Relaxed structures: P42/mnm IrO2(110) on P42/mnm GeO2(100)

3 cells of IrO2(110) on 5 of GeO2(100), with [1-11] along [012]; the film is strained by +3.8% and +1.8% in the plane and −0.9% along its normal. The learned potential PET-MAD placed the film on the substrate, for up to three pairs of terminations. DFT then relaxed up to 6 Å on each side of the interface, with the rest of the substrate held and the rest of the film rigid, and the same atoms of each slab alone.

The strained slab of P42/mnm IrO2(110) alone (24 Ir and 48 O atoms), relaxed in r2SCAN+rVV10:
72
Lattice="-5.7505 4.3996 0 -2.8753 -8.7991 0 0 0 25.6" pbc="T T F"
O -5.779 -3.265 6.946
O -2.903 -1.799 6.947
O -5.779 4.067 6.947
O -2.348 -6.576 8.058
O -6.332 -5.826 8.058
O -3.458 -4.359 8.058
Ir -7.215 -4.001 8.085
Ir -4.34 -2.534 8.085
Ir -1.464 -1.068 8.085
O -5.224 -0.709 8.058
O -2.348 0.757 8.059
O -6.333 1.506 8.059
Ir -4.34 -6.201 8.162
Ir -7.216 -0.335 8.162
Ir -4.34 1.132 8.162
O -5.777 -3.269 9.291
O -2.901 -1.803 9.29
O -5.777 4.064 9.29
O -4.339 -6.203 10.062
O -7.215 -0.337 10.062
O -4.339 1.129 10.062
Ir -2.901 -5.471 11.239
O -6.655 -5.114 11.227
O -3.78 -3.648 11.227
Ir -5.777 -3.27 11.228
O -7.774 -2.894 11.227
O -0.904 -2.181 11.227
Ir -2.901 -1.804 11.228
O -4.898 -1.427 11.227
O -2.023 0.039 11.227
Ir -5.777 0.395 11.239
Ir -2.901 1.862 11.239
Ir -5.777 4.062 11.228
O -4.338 -6.206 12.419
O -7.213 -0.34 12.419
O -4.338 1.127 12.419
O -5.776 -3.271 13.181
O -2.901 -1.804 13.181
O -5.776 4.062 13.181
O -2.345 -6.59 14.384
Ir -4.338 -6.204 14.379
O -6.334 -5.822 14.383
O -3.459 -4.355 14.383
Ir -7.214 -4.005 14.378
Ir -4.338 -2.538 14.378
Ir -1.463 -1.072 14.378
O -5.22 -0.724 14.384
Ir -7.213 -0.338 14.379
O -2.345 0.742 14.384
Ir -4.338 1.128 14.379
O -6.334 1.511 14.383
O -5.774 -3.274 15.556
O -2.899 -1.808 15.556
O -5.774 4.058 15.556
O -4.342 -6.199 16.319
O -7.217 -0.333 16.319
O -4.342 1.133 16.319
Ir -5.783 -3.261 17.462
Ir -2.908 -1.794 17.462
Ir -5.783 4.072 17.462
Ir -2.905 -5.46 17.553
O -6.669 -5.103 17.589
O -3.793 -3.636 17.589
O -7.773 -2.886 17.597
O -0.918 -2.17 17.589
O -4.898 -1.419 17.597
O -2.023 0.047 17.597
Ir -5.781 0.406 17.553
Ir -2.905 1.872 17.553
O -4.349 -6.183 18.672
O -7.225 -0.317 18.672
O -4.349 1.149 18.672
